Relaxed structures: PdZn with Fe on 4 of 10 Pd sites

The cell and atoms relaxed within their starting symmetry. The learned potential PET-MAD chose the sites of any additives.

The crystal (Fe4Pd6Zn10), relaxed in r2SCAN:
{"group": "I4/m", "cell": {"a": 8.68, "c": 7.231}, "sites": [["Fe", "8h", 0.0926, 0.8226, 0], ["Pd", "4c", 0, 0.5, 0], ["Pd", "8h", 0.1167, 0.7953, 0.5], ["Zn", "4e", 0, 0, 0.2707], ["Zn", "16i", 0.0945, 0.2989, 0.2515]]}
